Relaxed structures: F-43m GaSb(110) on P4/nmm Ba2OTe(001)

6 cells of GaSb(110) on 6 of Ba2OTe(001), with [1-1-1] along [100]; the film is strained by +1.1% and −4.7% in the plane and +1.1% along its normal. The learned potential PET-MAD placed the film on the substrate, for up to three pairs of terminations. DFT then relaxed up to 6 Å on each side of the interface, with the rest of the substrate held and the rest of the film rigid, and the same atoms of each slab alone.

The interface (48 Ba, 66 Ga, 24 O, 66 Sb and 24 Te atoms), relaxed in r2SCAN+rVV10:
228
Lattice="10.0835 0 0 0 15.1252 0 0 0 56" pbc="T T F"
Ba 0.003 2.524 6.897
Ba 5.045 2.524 6.897
Ba 0.003 7.565 6.897
Ba 5.045 7.565 6.897
Ba 0.003 12.607 6.897
Ba 5.045 12.607 6.897
Te 2.523 0.003 7.219
Te 7.565 0.003 7.219
Te 2.523 5.045 7.219
Te 7.565 5.045 7.219
Te 2.523 10.087 7.219
Te 7.565 10.087 7.219
O 0.005 2.526 9.277
O 5.047 2.526 9.277
O 0.005 7.567 9.277
O 5.047 7.567 9.277
O 0.005 12.609 9.277
O 5.047 12.609 9.277
Ba 5.036 0 10.183
Ba 10.078 0 10.183
Ba 2.514 2.521 10.179
Ba 7.556 2.521 10.179
Ba 5.036 5.042 10.183
Ba 10.078 5.042 10.183
Ba 2.514 7.563 10.179
Ba 7.556 7.563 10.179
Ba 5.036 10.083 10.183
Ba 10.078 10.083 10.183
Ba 2.514 12.605 10.179
Ba 7.556 12.605 10.179
O 2.521 0 11.06
O 7.563 0 11.06
O 2.521 5.042 11.06
O 7.563 5.042 11.06
O 2.521 10.084 11.06
O 7.563 10.084 11.06
Te 0 2.521 13.144
Te 5.042 2.521 13.144
Te 0 7.563 13.144
Te 5.042 7.563 13.144
Te 0 12.604 13.144
Te 5.042 12.604 13.144
Ba 2.521 0 13.498
Ba 7.563 0 13.498
Ba 2.521 5.042 13.498
Ba 7.563 5.042 13.498
Ba 2.521 10.084 13.498
Ba 7.563 10.084 13.498
Ba 0 2.521 16.813
Ba 5.042 2.521 16.813
Ba 0 7.563 16.813
Ba 5.042 7.563 16.813
Ba 0 12.604 16.813
Ba 5.042 12.604 16.813
Te 2.521 0 17.167
Te 7.563 0 17.167
Te 2.521 5.042 17.167
Te 7.563 5.042 17.167
Te 2.521 10.084 17.167
Te 7.563 10.084 17.167
O 0 2.521 19.252
O 5.042 2.521 19.252
O 0 7.563 19.252
O 5.042 7.563 19.252
O 0 12.604 19.252
O 5.042 12.604 19.252
Ba 0.008 -0.001 20.129
Ba 5.031 0.001 20.132
Ba 7.562 2.513 20.144
Ba 5.038 4.991 20.122
Ba 2.478 7.55 20.109
Ba 7.604 7.563 20.129
Ba 5.047 10.128 20.099
Ba 2.517 2.516 20.179
Ba 10.071 5.03 20.197
Ba 0.007 10.087 20.206
Ba 2.512 12.609 20.164
Ba 7.572 12.598 20.161
O 2.503 0.001 21.045
O 7.576 15.108 20.993
O 2.567 5.094 21.123
O 7.501 5.102 21.087
O 2.594 10.011 21.07
O 7.501 10.019 21.144
Te 5.029 2.481 22.968
Te 10.05 2.527 23.042
Te 10.08 7.568 22.997
Te 5.057 12.635 22.982
Te 0.035 12.576 23.051
Ba 7.551 0.014 23.395
Ba 2.462 5.006 23.524
Ba 7.564 4.969 23.513
Ba 2.529 10.126 23.493
Ba 7.603 10.123 23.543
Ba 2.527 15.108 23.468
Te 5.008 7.553 24.238
Sb 4.789 11.688 26.636
Sb 1.413 1.627 26.745
Sb 4.809 4.166 26.669
Sb 8.152 6.634 26.768
Ga 5.507 6.738 26.797
Sb 1.394 9.145 26.784
Sb 8.154 14.186 26.817
Ga 9.032 1.433 27.496
Ga 2.374 3.945 27.495
Ga 9.016 8.963 27.497
Ga 2.353 11.464 27.513
Ga 5.65 14.013 27.475
Sb 4.664 8.024 29.023
Ga 2.007 0.533 29.108
Ga 5.327 3.094 29.059
Ga 8.72 5.589 29.109
Ga 2.073 8.054 29.127
Ga 5.264 10.592 29.066
Sb 4.606 0.532 29.206
Sb 7.939 3.059 29.209
Sb 1.244 5.541 29.218
Sb 7.893 10.574 29.207
Sb 1.281 13.114 29.22
Ga 8.765 13.063 29.155
Sb 1.256 1.748 31.341
Sb 4.634 4.284 31.333
Ga 5.378 6.827 31.296
Sb 7.974 6.788 31.347
Sb 1.266 9.299 31.328
Sb 4.628 11.821 31.335
Sb 7.986 14.349 31.338
Ga 8.746 1.752 31.368
Ga 2.046 4.264 31.383
Ga 8.753 9.304 31.372
Ga 2.042 11.819 31.392
Ga 5.392 14.348 31.37
Ga 2.026 0.497 33.535
Sb 4.61 0.496 33.534
Ga 5.387 3.018 33.535
Sb 7.971 3.017 33.534
Sb 1.249 5.538 33.534
Ga 8.748 5.538 33.535
Ga 2.026 8.059 33.535
Sb 4.61 8.059 33.534
Ga 5.387 10.58 33.535
Sb 7.971 10.58 33.534
Sb 1.249 13.101 33.534
Ga 8.748 13.101 33.535
Sb 1.249 1.756 35.717
Ga 8.748 1.757 35.718
Ga 2.026 4.278 35.718
Sb 4.61 4.277 35.717
Ga 5.387 6.799 35.718
Sb 7.971 6.798 35.717
Sb 1.249 9.319 35.717
Ga 8.748 9.32 35.718
Ga 2.026 11.841 35.718
Sb 4.61 11.84 35.717
Ga 5.387 14.361 35.718
Sb 7.971 14.361 35.717
Ga 2.026 0.497 37.901
Sb 4.61 0.496 37.899
Ga 5.387 3.018 37.901
Sb 7.971 3.017 37.899
Sb 1.249 5.538 37.899
Ga 8.748 5.538 37.901
Ga 2.026 8.059 37.901
Sb 4.61 8.059 37.899
Ga 5.387 10.58 37.901
Sb 7.971 10.58 37.899
Sb 1.249 13.101 37.899
Ga 8.748 13.101 37.901
Sb 1.249 1.756 40.082
Ga 8.748 1.757 40.083
Ga 2.026 4.278 40.083
Sb 4.61 4.277 40.082
Ga 5.387 6.799 40.083
Sb 7.971 6.798 40.082
Sb 1.249 9.319 40.082
Ga 8.748 9.32 40.083
Ga 2.026 11.841 40.083
Sb 4.61 11.84 40.082
Ga 5.387 14.361 40.083
Sb 7.971 14.361 40.082
Ga 2.026 0.497 42.266
Sb 4.61 0.496 42.265
Ga 5.387 3.018 42.266
Sb 7.971 3.017 42.265
Sb 1.249 5.538 42.265
Ga 8.748 5.538 42.266
Ga 2.026 8.059 42.266
Sb 4.61 8.059 42.265
Ga 5.387 10.58 42.266
Sb 7.971 10.58 42.265
Sb 1.249 13.101 42.265
Ga 8.748 13.101 42.266
Ga 8.749 1.741 44.428
Ga 2.026 4.262 44.428
Ga 5.387 6.782 44.428
Ga 8.749 9.303 44.428
Ga 2.026 11.824 44.428
Ga 5.387 14.345 44.428
Sb 1.258 1.736 44.468
Sb 4.619 4.257 44.468
Sb 7.98 6.778 44.468
Sb 1.258 9.299 44.468
Sb 4.619 11.819 44.468
Sb 7.98 14.34 44.468
Sb 4.6 0.501 46.588
Sb 7.961 3.022 46.588
Sb 1.238 5.543 46.588
Sb 4.6 8.064 46.588
Sb 7.961 10.585 46.588
Sb 1.238 13.106 46.588
Ga 2.001 0.519 46.729
Ga 5.362 3.04 46.729
Ga 8.723 5.561 46.729
Ga 2.001 8.082 46.729
Ga 5.362 10.602 46.729
Ga 8.723 13.123 46.729
Ga 9.041 1.381 48.298
Ga 2.319 3.902 48.298
Ga 5.68 6.423 48.298
Ga 9.041 8.944 48.298
Ga 2.319 11.464 48.298
Ga 5.68 13.985 48.298
Sb 1.408 1.593 49.102
Sb 4.769 4.114 49.102
Sb 8.13 6.635 49.102
Sb 1.408 9.156 49.102
Sb 4.769 11.677 49.102
Sb 8.13 14.197 49.102

The strained slab of F-43m GaSb(110) alone (66 Ga and 66 Sb atoms), relaxed in r2SCAN+rVV10:
132
Lattice="10.0835 0 0 0 15.1252 0 0 0 35.84" pbc="T T F"
Sb 1.422 1.596 6.715
Sb 4.783 4.117 6.714
Sb 8.144 6.638 6.715
Sb 1.422 9.159 6.715
Sb 4.783 11.679 6.714
Sb 8.144 14.2 6.714
Ga 9.05 1.394 7.507
Ga 2.328 3.915 7.507
Ga 5.689 6.436 7.507
Ga 9.05 8.957 7.507
Ga 2.328 11.478 7.507
Ga 5.689 13.998 7.506
Ga 2.007 0.521 9.092
Ga 5.368 3.042 9.092
Ga 8.729 5.562 9.092
Ga 2.006 8.083 9.092
Ga 5.368 10.604 9.092
Ga 8.729 13.125 9.092
Sb 4.608 0.507 9.228
Sb 7.969 3.028 9.229
Sb 1.247 5.549 9.229
Sb 4.608 8.07 9.229
Sb 7.969 10.591 9.228
Sb 1.247 13.112 9.228
Sb 1.267 1.737 11.345
Sb 4.628 4.258 11.345
Sb 7.989 6.779 11.345
Sb 1.267 9.3 11.345
Sb 4.628 11.82 11.345
Sb 7.989 14.341 11.345
Ga 8.758 1.741 11.398
Ga 2.036 4.262 11.398
Ga 5.397 6.783 11.398
Ga 8.758 9.304 11.398
Ga 2.036 11.825 11.398
Ga 5.397 14.345 11.398
Ga 2.033 0.497 13.556
Sb 4.617 0.497 13.554
Ga 5.394 3.018 13.556
Sb 7.978 3.018 13.554
Sb 1.256 5.539 13.554
Ga 8.755 5.539 13.556
Ga 2.033 8.06 13.556
Sb 4.617 8.059 13.554
Ga 5.394 10.581 13.556
Sb 7.978 10.58 13.554
Sb 1.256 13.101 13.554
Ga 8.755 13.102 13.556
Sb 1.256 1.757 15.737
Ga 8.755 1.758 15.739
Ga 2.033 4.279 15.739
Sb 4.617 4.278 15.737
Ga 5.394 6.8 15.739
Sb 7.978 6.799 15.737
Sb 1.256 9.32 15.737
Ga 8.755 9.32 15.739
Ga 2.033 11.841 15.739
Sb 4.617 11.841 15.737
Ga 5.394 14.362 15.739
Sb 7.978 14.362 15.737
Ga 2.033 0.497 17.921
Sb 4.617 0.497 17.92
Ga 5.394 3.018 17.921
Sb 7.978 3.018 17.92
Sb 1.256 5.539 17.92
Ga 8.755 5.539 17.921
Ga 2.033 8.06 17.921
Sb 4.617 8.059 17.92
Ga 5.394 10.581 17.921
Sb 7.978 10.58 17.92
Sb 1.256 13.101 17.92
Ga 8.755 13.102 17.921
Sb 1.256 1.757 20.103
Ga 8.755 1.758 20.104
Ga 2.033 4.279 20.104
Sb 4.617 4.278 20.103
Ga 5.394 6.8 20.104
Sb 7.978 6.799 20.103
Sb 1.256 9.32 20.103
Ga 8.755 9.32 20.104
Ga 2.033 11.841 20.104
Sb 4.617 11.841 20.103
Ga 5.394 14.362 20.104
Sb 7.978 14.362 20.103
Ga 2.033 0.497 22.287
Sb 4.617 0.497 22.286
Ga 5.394 3.018 22.287
Sb 7.978 3.018 22.286
Sb 1.256 5.539 22.286
Ga 8.755 5.539 22.287
Ga 2.033 8.06 22.287
Sb 4.617 8.059 22.286
Ga 5.394 10.581 22.287
Sb 7.978 10.58 22.286
Sb 1.256 13.101 22.286
Ga 8.755 13.102 22.287
Ga 8.756 1.742 24.448
Ga 2.033 4.262 24.448
Ga 5.394 6.783 24.448
Ga 8.756 9.304 24.448
Ga 2.033 11.825 24.448
Ga 5.394 14.346 24.448
Sb 1.265 1.737 24.488
Sb 4.626 4.258 24.488
Sb 7.987 6.778 24.488
Sb 1.265 9.299 24.488
Sb 4.626 11.82 24.488
Sb 7.987 14.341 24.488
Sb 4.607 0.502 26.608
Sb 7.968 3.023 26.608
Sb 1.245 5.544 26.608
Sb 4.607 8.065 26.608
Sb 7.968 10.586 26.608
Sb 1.245 13.107 26.608
Ga 2.008 0.52 26.749
Ga 5.369 3.041 26.749
Ga 8.73 5.561 26.749
Ga 2.008 8.082 26.749
Ga 5.369 10.603 26.749
Ga 8.73 13.124 26.749
Ga 9.049 1.382 28.319
Ga 2.326 3.902 28.319
Ga 5.687 6.423 28.319
Ga 9.049 8.944 28.319
Ga 2.326 11.465 28.319
Ga 5.687 13.986 28.319
Sb 1.415 1.594 29.123
Sb 4.776 4.115 29.123
Sb 8.137 6.636 29.123
Sb 1.415 9.156 29.123
Sb 4.776 11.677 29.123
Sb 8.137 14.198 29.123
